Relaxed surfaces of Ni11Ta2Ti2Te (I-4m2)

Miller indices refer to the conventional cell with roughly a = 3.6 Å, c = 65.4 Å. A slab's termination, or an adsorbate's site, needn't be the most stable one. Unless it was free, the lattice is the bulk crystal's, which may come from another functional.

A (001) slab (22 Ni, 4 Ta, 2 Te and 4 Ti atoms), relaxed in r2SCAN:
32
Lattice="3.6107 0 0 0 3.6107 0 0 0 44.25" pbc="T T F"
Te 0 0 7.453
Ti 1.805 0 9.444
Ni 0 1.805 9.366
Ni 1.805 1.805 11.14
Ni 0 0 11.17
Ni 0 1.805 12.895
Ti 1.805 0 13.011
Ni 0 0 14.741
Ni 1.805 1.805 14.743
Ni 1.805 0 16.574
Ta 0 1.805 16.58
Ni 0 0 18.431
Ni 1.805 1.805 18.431
Ta 1.805 0 20.276
Ni 0 1.805 20.28
Ni 0 0 22.125
Ni 1.805 1.805 22.125
Ni 1.805 0 23.97
Ta 0 1.805 23.974
Ni 0 0 25.819
Ni 1.805 1.805 25.819
Ta 1.805 0 27.67
Ni 0 1.805 27.676
Ni 0 0 29.509
Ni 1.805 1.805 29.507
Ti 0 1.805 31.239
Ni 1.805 0 31.355
Ni 0 0 33.08
Ni 1.805 1.805 33.11
Ti 0 1.805 34.806
Ni 1.805 0 34.884
Te 0 0 36.797
